Relaxed crystal structures

Ru3BeGaSi (P3m1), relaxed in r2SCAN:
{"group": "P3m1", "cell": {"a": 4.094, "c": 5.057}, "sites": [["Ga", "1a", 0, 0, 0], ["Si", "1b", "1/3", "2/3", 0.3598], ["Be", "1c", "2/3", "1/3", 0.6956], ["Ru", "1a", 0, 0, 0.5083], ["Ru", "1b", "1/3", "2/3", 0.8434], ["Ru", "1c", "2/3", "1/3", 0.1967]]}
